Relaxed structures from a DFT study of the intrinsic stacking fault on (111) in a random zinc-blende ZnSe0.5S0.5 alloy

They can include metastable forms and reference structures, such as a clean host or a free molecule. Learned potentials proposed many of the starting structures, and made any amorphous part.

The alloy (36 S, 36 Se and 72 Zn atoms), relaxed in r2SCAN:
144
Lattice="11.7238 -6.7687 0 0 13.5374 0 -1.954 1.1281 19.1639" pbc="T T T"
Zn 7.828 2.363 0.339
Zn 2.035 -1.171 0.428
Zn 5.802 -1.073 0.379
Zn 9.861 -1.063 0.379
Zn 0.017 2.249 0.39
Zn 9.777 5.541 0.408
Zn 1.944 5.721 0.442
Zn -0.004 9.036 0.421
Zn 3.818 8.959 0.442
Zn 7.816 9.007 0.406
Zn 3.97 2.223 0.469
Zn 5.755 5.594 0.466
S 2.004 -1.153 2.789
Se 5.801 -1.113 2.82
Se 9.826 -1.11 2.817
Se 0.04 2.256 2.816
S 3.917 2.262 2.821
Se 7.807 2.317 2.791
S 5.785 5.63 2.832
Se 9.769 5.599 2.845
S 1.995 5.682 2.796
S 0.038 9.037 2.781
S 3.852 8.979 2.793
Se 7.787 8.992 2.842
Zn 2.033 3.453 3.536
Zn 1.965 10.152 3.54
Zn 7.814 0.024 3.59
Zn 5.79 3.42 3.64
Zn 0.107 6.832 3.573
Zn 3.895 6.785 3.626
Zn 5.743 10.105 3.574
Zn 0.093 13.477 3.566
Zn 9.774 -3.397 3.68
Zn 3.829 0.059 3.663
Zn 9.857 3.31 3.673
Zn 7.718 6.689 3.651
S 9.762 -3.418 6.007
S 3.904 0.03 6.018
Se 7.807 0.042 6.024
Se 1.995 3.383 5.98
S 5.858 3.406 5.985
S 9.745 3.375 6.011
S 7.765 6.737 5.996
Se 0.027 6.794 6.013
S 3.932 6.775 5.988
Se 1.962 10.142 5.993
Se 5.833 10.125 6.013
Se 0.002 13.522 6
Zn 7.864 -2.285 6.746
Zn 7.809 4.506 6.717
Zn 9.684 7.883 6.725
Zn 3.898 -2.166 6.848
Zn 5.79 1.195 6.799
Zn -0.045 4.47 6.755
Zn 3.978 4.576 6.757
Zn 5.851 7.817 6.835
Zn -0.073 11.225 6.8
Zn 2.004 1.095 6.855
Zn 9.783 1.202 6.869
Zn 2.048 7.854 6.884
S 5.838 1.138 9.148
S 3.896 -2.247 9.192
Se 7.791 -2.247 9.178
S 1.996 1.094 9.194
S 9.782 1.139 9.209
Se 0.017 4.527 9.192
Se 3.917 4.55 9.197
Se 7.799 4.498 9.171
S 1.974 7.914 9.232
S 5.816 7.905 9.186
Se 9.767 7.864 9.173
Se 0.022 11.238 9.237
Zn 5.786 -1.073 9.911
Zn 3.912 2.222 9.932
Zn 7.801 2.176 9.938
Zn 2.017 -1.111 10.002
Zn 9.759 -1.069 9.984
Zn 0.076 2.214 9.959
Zn 5.875 5.724 10.047
Zn 0.004 8.936 10.041
Zn 7.75 8.983 9.958
Zn 3.903 9.053 9.96
Zn 9.768 5.597 10.091
Zn 1.96 5.722 10.059
S 3.866 9.008 12.313
S 1.941 12.363 12.346
Se 5.829 -1.119 12.358
Se 9.808 -1.094 12.423
Se 0.032 2.23 12.398
Se 3.888 2.289 12.368
Se 7.845 2.288 12.382
S 9.778 5.597 12.433
S 1.956 5.691 12.411
S 5.863 5.696 12.385
S 0.019 9.013 12.394
Se 7.796 8.964 12.391
Zn 5.862 3.487 13.143
Zn 3.905 6.789 13.103
Zn 1.953 10.132 13.083
Zn 5.765 10.099 13.113
Zn 0.017 13.438 13.14
Zn 9.766 -3.397 13.22
Zn 3.806 -0.022 13.158
Zn 9.865 3.392 13.232
Zn 1.955 3.489 13.241
Zn 7.833 6.668 13.224
Zn 7.807 0.017 13.258
Zn 0.081 6.834 13.254
Se 1.902 10.117 15.544
Se 5.886 10.136 15.543
S 9.794 -3.369 15.557
Se 3.89 0.026 15.584
S 7.885 0.019 15.588
S 1.93 3.42 15.593
Se 5.881 3.427 15.584
S 9.785 3.367 15.597
Se 3.878 6.75 15.554
S 7.846 6.736 15.566
S -0.019 6.773 15.6
Se -0.005 13.526 15.582
Zn 9.714 -5.592 16.301
Zn 7.894 -2.215 16.282
Zn 5.953 1.102 16.317
Zn -0.007 4.531 16.313
Zn 5.921 7.823 16.34
Zn 9.797 1.146 16.39
Zn 1.928 1.227 16.434
Zn 7.908 4.538 16.4
Zn 3.884 11.256 16.371
Zn 3.838 4.479 16.45
Zn 1.885 7.849 16.452
Zn -0.062 11.245 16.467
Se 7.827 -2.231 18.724
S 7.859 4.487 18.75
Se 9.793 7.85 18.749
S 1.937 1.162 18.786
Se 5.876 1.168 18.754
Se 0.048 4.546 18.766
S 3.882 4.517 18.802
Se 5.827 7.824 18.781
S 1.925 7.886 18.803
S -1.91 7.953 18.76
S -0.016 11.26 18.818
Se 3.844 11.268 18.799

The alloy (36 S, 36 Se and 72 Zn atoms), relaxed in r2SCAN:
144
Lattice="11.7238 -6.7687 0 0 13.5374 0 0 -2.2562 19.1655" pbc="T T T"
Zn 2.027 -1.177 0.322
Zn 7.807 -4.516 0.402
Zn 9.861 -1.053 0.386
Zn 0.023 2.239 0.405
Zn 11.715 2.253 0.353
Zn 9.782 5.542 0.397
Zn 5.76 5.59 0.429
Zn 1.933 5.718 0.436
Zn 3.827 8.972 0.448
Zn 5.817 -1.079 0.475
Zn 3.977 2.232 0.458
Zn 7.823 2.35 0.452
Se 7.76 -4.507 2.836
Se 2.003 -1.135 2.768
S 5.86 -1.106 2.826
Se 9.773 -1.081 2.823
Se 11.714 2.225 2.806
Se 0.046 2.259 2.835
S 3.965 2.282 2.808
S 7.763 2.274 2.823
S 5.8 5.602 2.783
Se 9.74 5.599 2.833
S 1.986 5.662 2.791
S 3.925 8.998 2.802
Zn 2.065 3.443 3.55
Zn 9.768 -3.374 3.62
Zn 5.772 -3.324 3.638
Zn 3.974 0.06 3.559
Zn 7.747 0.054 3.616
Zn 5.86 3.407 3.62
Zn 7.697 6.71 3.576
Zn 3.914 6.768 3.551
Zn 2.023 10.102 3.57
Zn 0.013 -0.035 3.667
Zn 9.686 3.311 3.67
Zn 0.089 6.714 3.677
S 11.719 -6.809 5.998
S 5.855 -3.355 6.004
Se 9.761 -3.344 6.045
Se 3.94 -0.004 5.994
S 7.811 0.026 5.97
S 11.702 0 6.014
Se 1.982 3.41 5.999
S 5.889 3.39 5.984
S 9.724 3.351 6.007
Se 7.789 6.734 6.015
Se 3.918 6.756 6
Se 1.949 10.14 6.001
Zn 9.823 -5.677 6.746
Zn 9.759 1.119 6.721
Zn 5.931 1.19 6.75
Zn 11.638 4.501 6.738
Zn 7.736 -2.185 6.791
Zn 1.9 1.091 6.757
Zn 7.806 4.429 6.839
Zn 1.885 7.844 6.803
Zn 5.857 7.989 6.843
Zn 3.958 -2.296 6.854
Zn 4.002 4.465 6.882
Zn 0.02 4.59 6.865
S 7.787 -2.244 9.143
Se 9.745 -5.633 9.178
S 3.947 -2.291 9.193
Se 1.966 1.147 9.193
Se 9.752 1.114 9.174
Se 5.87 1.166 9.192
S 0.013 4.527 9.207
S 3.928 4.529 9.231
S 7.77 4.52 9.189
Se 11.72 4.482 9.183
Se 1.977 7.857 9.24
S 5.851 7.907 9.188
Zn 7.74 -4.456 9.905
Zn 5.863 -1.161 9.929
Zn 9.753 -1.21 9.934
Zn 11.709 -4.448 9.986
Zn 2.031 -1.165 9.961
Zn 7.825 2.338 10.048
Zn 1.959 5.553 10.042
Zn 9.701 5.599 9.964
Zn 5.858 5.669 9.959
Zn 3.974 9.043 10.004
Zn 11.722 2.213 10.092
Zn 3.913 2.338 10.057
S 5.824 5.619 12.311
S 3.898 8.978 12.347
Se 7.784 -4.506 12.354
Se 1.988 -1.152 12.4
Se 5.841 -1.096 12.366
Se 9.798 -1.1 12.38
Se 0.035 2.296 12.425
S 3.912 2.305 12.41
S 7.815 2.307 12.386
S 1.974 5.63 12.394
Se 9.75 5.577 12.397
S 0.011 8.981 12.434
Zn 7.816 0.097 13.141
Zn 5.859 3.402 13.108
Zn 3.913 6.745 13.078
Zn 7.719 6.716 13.117
Zn 1.975 10.056 13.142
Zn 11.719 -6.777 13.215
Zn 5.764 -3.407 13.156
Zn 3.912 0.104 13.247
Zn 9.786 3.278 13.221
Zn 2.038 3.449 13.25
Zn 0.092 6.776 13.23
Zn 9.754 -3.368 13.265
Se 3.868 6.731 15.537
Se 7.839 6.759 15.548
Se 5.852 -3.355 15.582
S 9.826 -3.364 15.596
S 0.022 0.023 15.551
S 3.888 0.036 15.6
Se 7.834 0.035 15.582
S 9.796 3.347 15.562
S 1.938 3.387 15.594
Se 5.831 3.362 15.561
S 0.005 6.751 15.594
Se 1.956 10.149 15.583
Zn 9.85 -5.597 16.295
Zn 7.901 -2.277 16.35
Zn 1.948 1.145 16.312
Zn 7.876 4.444 16.336
Zn 11.661 4.566 16.277
Zn 3.901 -2.158 16.444
Zn 9.846 1.151 16.409
Zn 0.025 4.523 16.371
Zn 1.896 7.853 16.437
Zn 5.838 7.883 16.379
Zn 5.803 1.088 16.459
Zn 3.838 4.467 16.455
Se 9.788 -5.611 18.739
S 0.041 4.551 18.734
Se 0.008 11.244 18.719
S 3.923 -2.226 18.797
Se 7.82 -2.21 18.795
S 5.859 1.12 18.811
S 9.783 1.095 18.763
Se 2.002 1.157 18.767
S 3.874 4.507 18.808
Se 7.786 4.453 18.775
S 1.943 7.858 18.781
Se 5.797 7.907 18.808

The alloy (36 S, 36 Se and 72 Zn atoms), relaxed in r2SCAN:
144
Lattice="11.7238 -6.7687 0 0 13.5374 0 1.954 1.1281 19.1657" pbc="T T T"
Zn 11.72 2.268 0.341
Zn 1.933 5.71 0.347
Zn 2.025 12.348 0.349
Zn 11.746 -4.532 0.411
Zn 9.85 -1.053 0.385
Zn 3.965 2.225 0.355
Zn 7.832 2.356 0.432
Zn 5.773 5.607 0.437
Zn 3.82 8.969 0.444
Zn 5.821 -1.073 0.464
Zn 9.779 5.553 0.51
Zn 7.817 9.01 0.483
Se 11.695 -4.55 2.844
S 5.89 -1.132 2.814
Se 9.725 -1.11 2.822
Se 3.948 2.256 2.791
S 7.819 2.292 2.797
Se 11.708 2.293 2.791
Se 1.984 5.657 2.794
S 5.891 5.668 2.794
S 3.933 9.023 2.797
S 7.777 8.99 2.821
Se 1.963 12.367 2.805
S 9.718 5.622 2.859
Zn 5.932 3.449 3.548
Zn 5.866 10.156 3.529
Zn 9.668 -3.423 3.595
Zn 3.981 -0.047 3.585
Zn 11.722 0.017 3.627
Zn 7.741 0.079 3.631
Zn 9.699 3.41 3.646
Zn 3.998 6.814 3.567
Zn 7.804 6.777 3.609
Zn 1.959 3.373 3.665
Zn 11.651 6.686 3.655
Zn 2.03 10.082 3.661
Se 9.746 -3.41 6.028
Se 3.903 -0.011 6.012
S 7.815 0.034 5.999
Se 11.718 0.041 6.049
S 1.95 3.352 5.997
Se 5.9 3.38 5.987
S 9.766 3.402 5.989
S 11.68 6.736 5.999
Se 3.931 6.789 6.008
S 7.839 6.771 5.978
S 1.926 10.148 6.003
Se 5.868 10.143 5.987
Zn 1.866 1.122 6.735
Zn 11.716 4.506 6.72
Zn 11.781 -2.29 6.755
Zn 7.803 -2.161 6.839
Zn 9.692 1.192 6.804
Zn 3.861 4.47 6.76
Zn 7.886 4.575 6.754
Zn 9.758 7.812 6.829
Zn 3.833 11.224 6.796
Zn 5.917 1.091 6.853
Zn 5.955 7.852 6.875
Zn 1.973 7.976 6.87
S 7.801 -2.245 9.186
Se 11.7 -2.249 9.185
Se 1.948 1.098 9.18
S 5.903 1.094 9.193
S 9.742 1.136 9.151
Se 3.923 4.528 9.196
Se 7.824 4.548 9.195
Se 11.705 4.496 9.173
S 1.967 7.909 9.211
S 5.88 7.914 9.226
S 9.722 7.902 9.182
Se 3.928 11.239 9.234
Zn 9.691 -1.077 9.908
Zn 7.818 2.221 9.934
Zn 11.708 2.174 9.937
Zn 11.651 -4.557 9.962
Zn 5.923 -1.11 10.001
Zn 3.984 2.216 9.961
Zn 1.942 5.703 9.988
Zn 9.78 5.723 10.047
Zn 3.914 8.939 10.042
Zn 7.81 9.053 9.954
Zn 5.869 5.724 10.058
Zn 1.951 12.366 10.09
S 5.849 -1.17 12.345
S 7.778 9.007 12.308
Se 11.699 -4.577 12.395
Se 9.737 -1.125 12.356
Se 3.942 2.235 12.399
Se 7.8 2.287 12.37
Se 11.755 2.282 12.382
Se 1.992 5.676 12.427
S 5.87 5.693 12.41
S 9.772 5.692 12.385
S 3.929 9.02 12.394
S 1.963 12.367 12.432
Zn 9.671 -3.439 13.123
Zn 3.924 -0.094 13.14
Zn 9.776 3.483 13.142
Zn 7.819 6.791 13.107
Zn 5.869 10.135 13.078
Zn 7.718 -0.026 13.157
Zn 1.944 3.37 13.214
Zn 5.869 3.49 13.242
Zn 11.74 6.664 13.226
Zn 3.993 6.838 13.245
Zn 2.045 10.164 13.231
Zn 11.709 0.011 13.264
Se 5.828 10.122 15.537
Se 9.791 -3.4 15.556
Se 3.898 -0.003 15.581
Se 7.808 0.019 15.583
S 11.778 0.011 15.594
S 1.962 3.396 15.551
S 5.848 3.418 15.593
Se 9.797 3.423 15.584
S 11.749 6.734 15.568
S 3.892 6.776 15.587
Se 7.799 6.754 15.56
S 1.955 10.142 15.594
Zn 11.797 -2.218 16.309
Zn 9.855 1.108 16.338
Zn 1.885 1.176 16.306
Zn 3.892 4.523 16.274
Zn 7.8 -2.276 16.402
Zn 5.851 1.215 16.426
Zn 7.764 4.48 16.448
Zn 11.802 4.549 16.426
Zn 9.84 7.831 16.362
Zn 1.971 7.911 16.361
Zn 5.8 7.854 16.439
Zn 3.851 11.239 16.429
Se 3.932 4.529 18.717
S 1.977 7.947 18.721
Se 7.769 -2.258 18.835
Se 11.731 -2.233 18.758
S 5.87 1.132 18.776
Se 9.772 1.183 18.781
S 7.82 4.522 18.799
S 11.741 4.513 18.784
Se 9.763 7.843 18.806
S 5.842 7.895 18.789
S 3.902 11.243 18.772
Se 1.954 14.613 18.756

The alloy (36 S, 36 Se and 72 Zn atoms), relaxed in r2SCAN:
144
Lattice="11.7238 -6.7687 0 0 13.5374 0 0 -2.2562 19.1647" pbc="T T T"
Zn 9.778 -5.643 0.401
Zn 3.819 -2.219 0.418
Zn 7.794 -2.242 0.405
Zn 2.002 1.114 0.357
Zn 9.854 1.168 0.357
Zn 7.831 4.391 0.433
Zn 11.71 4.436 0.352
Zn 3.99 4.548 0.432
Zn 0.03 4.636 0.35
Zn 1.961 7.893 0.415
Zn 5.8 1.164 0.457
Zn 5.778 7.843 0.454
Se 9.735 -5.653 2.829
S 3.915 -2.287 2.775
Se 7.75 -2.251 2.84
Se 2.001 1.127 2.796
S 5.848 1.157 2.814
Se 9.774 1.155 2.813
S 3.978 4.531 2.784
S 7.764 4.479 2.794
Se 11.716 4.488 2.797
Se 0.05 4.573 2.788
S 1.994 7.884 2.775
S 5.81 7.875 2.804
Zn 3.903 6.746 3.55
Zn 7.704 6.707 3.544
Zn 2.022 10.104 3.537
Zn 5.775 -3.458 3.635
Zn 9.783 -3.342 3.612
Zn 3.987 -0.075 3.555
Zn 7.747 0.053 3.644
Zn 2.067 3.443 3.568
Zn 5.852 3.38 3.62
Zn 0.016 0 3.661
Zn 9.677 3.442 3.66
Zn 0.08 6.849 3.667
S 5.862 -3.389 6.004
Se 9.771 -3.333 6.041
S -0.001 -0.029 5.997
Se 3.952 -0.039 5.995
S 7.814 0.029 5.994
S 11.694 0.032 6.009
Se 1.978 3.404 6.014
S 5.883 3.382 5.987
S 9.718 3.391 6.003
Se 3.907 6.746 6.005
Se 7.791 6.738 5.994
Se 1.951 10.139 5.98
Zn 9.823 -5.67 6.741
Zn 9.755 1.153 6.717
Zn 11.647 4.513 6.734
Zn 7.736 -2.194 6.788
Zn 1.916 1.078 6.755
Zn 5.926 1.183 6.757
Zn 7.793 4.442 6.842
Zn 1.884 7.853 6.808
Zn 3.965 -2.326 6.858
Zn 3.998 4.458 6.889
Zn 0.023 4.614 6.857
Zn 5.854 7.965 6.853
S 7.787 -2.249 9.141
Se 9.744 -5.632 9.173
S 3.951 -2.302 9.195
Se 1.972 1.141 9.192
Se 9.75 1.123 9.172
Se 5.867 1.162 9.198
S 0.012 4.533 9.2
S 3.926 4.525 9.238
S 7.765 4.522 9.19
Se 1.976 7.859 9.242
S 5.852 7.898 9.196
Se 0 11.253 9.178
Zn 7.74 -4.459 9.908
Zn 5.865 -1.167 9.93
Zn 9.751 -1.205 9.927
Zn 11.712 -4.445 9.972
Zn 2.036 -1.171 9.961
Zn 7.822 2.34 10.049
Zn 1.958 5.554 10.04
Zn 9.702 5.6 9.956
Zn 5.854 5.664 9.971
Zn 3.975 9.036 10.011
Zn 11.72 2.217 10.093
Zn 3.913 2.335 10.065
S 5.821 5.619 12.323
Se 7.784 -4.507 12.357
Se 1.989 -1.153 12.4
Se 5.844 -1.101 12.367
Se 9.799 -1.096 12.374
Se 0.037 2.297 12.413
S 3.913 2.304 12.417
S 7.814 2.309 12.388
S 1.972 5.633 12.392
Se 9.749 5.581 12.389
S 0.009 8.987 12.434
S 3.898 8.977 12.353
Zn 7.817 0.098 13.14
Zn 5.859 3.401 13.117
Zn 3.908 6.745 13.087
Zn 7.72 6.713 13.119
Zn 1.974 10.056 13.144
Zn 11.719 -6.774 13.207
Zn 5.764 -3.41 13.162
Zn 3.915 0.1 13.246
Zn 9.783 3.284 13.222
Zn 2.036 3.453 13.246
Zn 0.091 6.781 13.226
Zn 9.758 -3.365 13.257
S 0.02 0.026 15.543
Se 3.858 6.727 15.546
Se 5.85 -3.368 15.587
S 9.832 -3.363 15.589
S 3.893 0.025 15.599
Se 7.836 0.032 15.581
S 1.937 3.393 15.588
Se 5.834 3.355 15.571
S 9.793 3.352 15.564
Se 7.843 6.749 15.551
S 0.007 6.761 15.59
Se 1.951 10.145 15.585
Zn 9.848 -5.593 16.288
Zn 7.902 -2.285 16.332
Zn 1.952 1.147 16.283
Zn 11.662 4.572 16.271
Zn 3.895 -2.171 16.442
Zn 9.847 1.156 16.398
Zn 7.874 4.44 16.351
Zn 0.025 4.537 16.361
Zn 5.84 7.865 16.37
Zn 5.804 1.079 16.458
Zn 3.841 4.46 16.452
Zn 1.891 7.859 16.451
Se 9.792 -5.606 18.729
S 9.781 1.117 18.747
Se 1.999 1.166 18.726
S 0.04 4.58 18.721
Se 0.011 11.254 18.709
S 3.921 -2.251 18.792
Se 7.817 -2.207 18.769
S 5.859 1.111 18.808
Se 7.789 4.449 18.79
S 3.872 4.499 18.801
S 1.94 7.866 18.796
Se 5.802 7.878 18.792

The alloy (36 S, 36 Se and 72 Zn atoms), relaxed in r2SCAN:
144
Lattice="11.7238 -6.7687 0 0 13.5374 0 1.954 1.1281 19.1654" pbc="T T T"
Zn 9.847 1.171 0.342
Zn 7.8 -2.238 0.393
Zn 11.755 -2.141 0.36
Zn 1.997 1.116 0.367
Zn 5.801 1.152 0.432
Zn 7.838 4.403 0.441
Zn 11.716 4.435 0.371
Zn 3.977 4.547 0.432
Zn 5.788 7.83 0.447
Zn 1.967 7.907 0.407
Zn 9.772 7.889 0.407
Zn 3.806 11.317 0.426
Se 7.761 -2.241 2.826
Se 11.773 -2.208 2.8
Se 1.992 1.128 2.808
S 5.852 1.131 2.783
Se 9.755 1.162 2.794
S 3.951 4.531 2.784
S 7.779 4.501 2.803
Se 11.729 4.489 2.822
S 5.83 7.849 2.796
S 2.009 7.916 2.765
Se 9.725 7.875 2.837
S 3.891 11.248 2.784
Zn 3.989 -0.07 3.549
Zn 5.853 3.363 3.523
Zn 3.904 6.758 3.536
Zn 9.771 -3.356 3.619
Zn 11.808 0.102 3.586
Zn 2.058 3.431 3.622
Zn 7.715 6.717 3.632
Zn 2.015 10.108 3.626
Zn 5.778 10.07 3.551
Zn 7.747 0.052 3.662
Zn 9.686 3.437 3.664
Zn 11.728 6.775 3.681
Se 9.771 -3.398 6.048
Se 3.913 -0.025 5.989
S 7.822 0.026 6.023
Se 11.728 0.063 6.019
S 1.967 3.362 5.969
Se 5.886 3.357 5.972
S 9.761 3.417 6.006
Se 3.907 6.778 5.991
S 7.821 6.759 5.996
S 11.694 6.76 6.019
Se 5.858 10.12 6.008
S 1.923 10.155 5.982
Zn 11.81 -2.267 6.747
Zn 1.892 1.138 6.73
Zn 11.721 4.519 6.715
Zn 7.804 -2.175 6.842
Zn 9.702 1.2 6.803
Zn 3.863 4.467 6.767
Zn 7.864 4.561 6.76
Zn 9.752 7.815 6.825
Zn 3.828 11.218 6.798
Zn 5.913 1.077 6.859
Zn 5.93 7.831 6.884
Zn 1.971 7.989 6.87
S 7.802 -2.252 9.19
Se 11.71 -2.239 9.178
Se 1.958 1.106 9.176
S 5.904 1.088 9.197
S 9.748 1.135 9.15
Se 3.926 4.528 9.198
Se 7.818 4.542 9.201
Se 11.708 4.502 9.17
S 1.968 7.917 9.208
S 5.874 7.906 9.234
S 9.72 7.904 9.181
Se 3.926 11.241 9.235
Zn 11.654 -4.552 9.949
Zn 9.695 -1.079 9.905
Zn 7.821 2.215 9.935
Zn 11.709 2.18 9.937
Zn 5.925 -1.116 10.003
Zn 3.99 2.217 9.967
Zn 1.948 5.711 9.986
Zn 9.778 5.723 10.042
Zn 3.913 8.941 10.044
Zn 7.806 9.047 9.959
Zn 5.868 5.72 10.07
Zn 1.951 12.373 10.088
S 5.848 -1.178 12.347
S 7.774 9.002 12.314
Se 11.701 -4.573 12.384
Se 9.737 -1.124 12.355
Se 3.943 2.232 12.404
Se 7.798 2.282 12.371
Se 11.752 2.287 12.381
Se 1.993 5.68 12.423
S 5.866 5.687 12.42
S 9.768 5.693 12.382
S 3.926 9.017 12.395
S 1.962 12.37 12.431
Zn 9.672 -3.441 13.117
Zn 3.927 -0.098 13.142
Zn 9.77 3.485 13.142
Zn 7.814 6.785 13.113
Zn 5.864 10.129 13.085
Zn 7.715 -0.03 13.16
Zn 1.946 3.374 13.209
Zn 11.738 6.668 13.217
Zn 2.045 10.166 13.229
Zn 11.711 0.016 13.259
Zn 5.871 3.484 13.251
Zn 3.992 6.838 13.251
Se 9.795 -3.4 15.55
S 1.974 3.408 15.545
Se 5.814 10.114 15.545
Se 3.903 -0.006 15.583
Se 7.801 0.016 15.586
S 11.789 0.02 15.589
S 5.85 3.412 15.604
Se 9.79 3.423 15.583
Se 7.79 6.741 15.567
S 11.751 6.738 15.559
S 3.892 6.778 15.593
S 1.96 10.144 15.593
Zn 11.802 -2.211 16.289
Zn 9.856 1.101 16.315
Zn 1.892 1.186 16.279
Zn 3.905 4.531 16.282
Zn 9.831 7.826 16.339
Zn 7.792 -2.287 16.379
Zn 5.846 1.213 16.441
Zn 11.803 4.546 16.402
Zn 1.98 7.92 16.369
Zn 3.844 11.246 16.445
Zn 7.759 4.469 16.467
Zn 5.797 7.847 16.451
Se 11.748 -2.229 18.731
Se 1.963 1.098 18.719
Se 9.772 1.175 18.747
Se 3.949 4.545 18.724
S 1.996 7.962 18.731
S 5.865 1.13 18.791
S 7.814 4.5 18.819
S 11.738 4.509 18.751
Se 9.747 7.832 18.777
S 5.827 7.883 18.799
S 3.89 11.255 18.788
Se 7.751 11.261 18.804

The alloy (36 S, 36 Se and 72 Zn atoms), relaxed in r2SCAN:
144
Lattice="11.7238 -6.7687 0 0 13.5374 0 -1.954 1.1281 19.1642" pbc="T T T"
Zn 2.013 1.11 0.349
Zn 9.856 1.174 0.32
Zn -0.011 11.197 0.344
Zn 7.806 -2.248 0.391
Zn 0.025 4.627 0.358
Zn 1.974 7.897 0.412
Zn 9.766 7.895 0.408
Zn 3.812 11.332 0.43
Zn 5.786 1.162 0.456
Zn 7.832 4.397 0.455
Zn 3.989 4.556 0.453
Zn 5.779 7.827 0.46
Se 7.773 -2.259 2.822
Se 2.024 1.117 2.786
S 5.819 1.153 2.813
Se 9.78 1.168 2.766
S 3.971 4.549 2.808
S 7.768 4.488 2.822
Se 0.036 4.557 2.798
S 5.808 7.848 2.811
S 2.021 7.896 2.773
Se 9.715 7.884 2.839
Se 0.001 11.24 2.787
S 3.899 11.284 2.79
Zn 5.767 10.078 3.539
Zn 0.022 -0.003 3.588
Zn 7.751 0.066 3.556
Zn 2.063 3.426 3.555
Zn 5.849 3.372 3.613
Zn 7.702 6.712 3.617
Zn 3.9 6.76 3.623
Zn 0.088 6.864 3.594
Zn 2.026 10.106 3.568
Zn 9.778 -3.359 3.675
Zn 3.982 -0.062 3.661
Zn 9.69 3.432 3.662
S 9.769 -3.407 6.007
S 3.941 -0.003 6.021
Se 7.805 0.054 6.001
Se 1.996 3.367 5.996
S 5.863 3.396 5.971
S 9.713 3.411 6.006
S 7.759 6.749 5.976
Se 0.019 6.803 6.031
S 3.925 6.764 5.988
Se 1.971 10.13 6.017
Se 5.842 10.115 5.991
Se -0.006 13.531 6.018
Zn 7.865 -2.275 6.731
Zn 7.785 4.528 6.731
Zn 9.673 7.895 6.732
Zn 2.028 1.071 6.842
Zn 5.801 1.193 6.812
Zn -0.041 4.473 6.765
Zn 3.983 4.563 6.75
Zn 5.845 7.815 6.828
Zn -0.079 11.225 6.785
Zn 3.917 -2.19 6.865
Zn 9.77 1.227 6.854
Zn 2.049 7.844 6.902
Se 7.789 -2.241 9.165
S 2.001 1.085 9.186
S 5.839 1.138 9.156
S 9.776 1.148 9.197
Se 0.016 4.528 9.199
Se 3.918 4.545 9.194
Se 7.791 4.507 9.179
S 1.973 7.909 9.246
S 5.813 7.906 9.182
Se 9.761 7.87 9.177
Se 0.019 11.239 9.227
S 3.901 11.283 9.205
Zn 5.789 -1.074 9.915
Zn 3.91 2.219 9.933
Zn 7.8 2.182 9.939
Zn 2.015 -1.117 10.001
Zn 9.755 -1.06 9.974
Zn 0.082 2.21 9.953
Zn 0 8.938 10.038
Zn 3.904 9.046 9.972
Zn 7.743 8.99 9.955
Zn 9.768 5.601 10.086
Zn 1.963 5.716 10.065
Zn 5.866 5.729 10.053
S 3.869 9.001 12.323
S 1.941 12.36 12.345
Se 5.833 -1.125 12.362
Se 9.806 -1.088 12.415
Se 0.037 2.23 12.394
Se 3.889 2.281 12.369
Se 7.845 2.289 12.383
S 9.779 5.601 12.429
S 1.961 5.686 12.417
S 5.86 5.694 12.389
S 0.017 9.017 12.39
Se 7.794 8.968 12.388
Zn 5.86 3.483 13.143
Zn 3.906 6.784 13.12
Zn 1.955 10.129 13.083
Zn 5.765 10.096 13.125
Zn 0.019 13.44 13.14
Zn 9.768 -3.393 13.204
Zn 3.808 -0.031 13.158
Zn 9.863 3.398 13.229
Zn 1.961 3.483 13.248
Zn 7.831 6.67 13.217
Zn 0.083 6.835 13.243
Zn 7.805 0.018 13.262
S 9.794 -3.358 15.542
Se 1.904 10.112 15.543
Se 3.894 0.011 15.584
S 7.877 0.024 15.593
S 1.939 3.413 15.601
Se 5.877 3.419 15.583
S 9.775 3.378 15.592
Se 3.881 6.739 15.573
S 7.84 6.742 15.559
S -0.016 6.777 15.586
Se 5.885 10.135 15.557
Se -0.008 13.531 15.582
Zn 9.706 -5.579 16.278
Zn 7.896 -2.211 16.279
Zn 5.943 1.1 16.329
Zn -0.001 4.534 16.289
Zn 5.921 7.824 16.349
Zn 1.94 1.213 16.428
Zn 9.798 1.152 16.363
Zn 7.89 4.547 16.391
Zn 1.887 7.845 16.448
Zn -0.062 11.245 16.448
Zn 3.881 11.248 16.384
Zn 3.849 4.466 16.471
Se 7.844 -2.23 18.718
S 7.821 4.512 18.737
Se 0.049 4.551 18.734
Se 9.778 7.871 18.718
S -1.904 7.959 18.722
S 1.968 1.131 18.775
Se 5.855 1.177 18.764
S 3.904 4.5 18.824
Se 5.835 7.829 18.79
S 1.921 7.88 18.796
S -0.008 11.252 18.791
Se 3.841 11.258 18.81
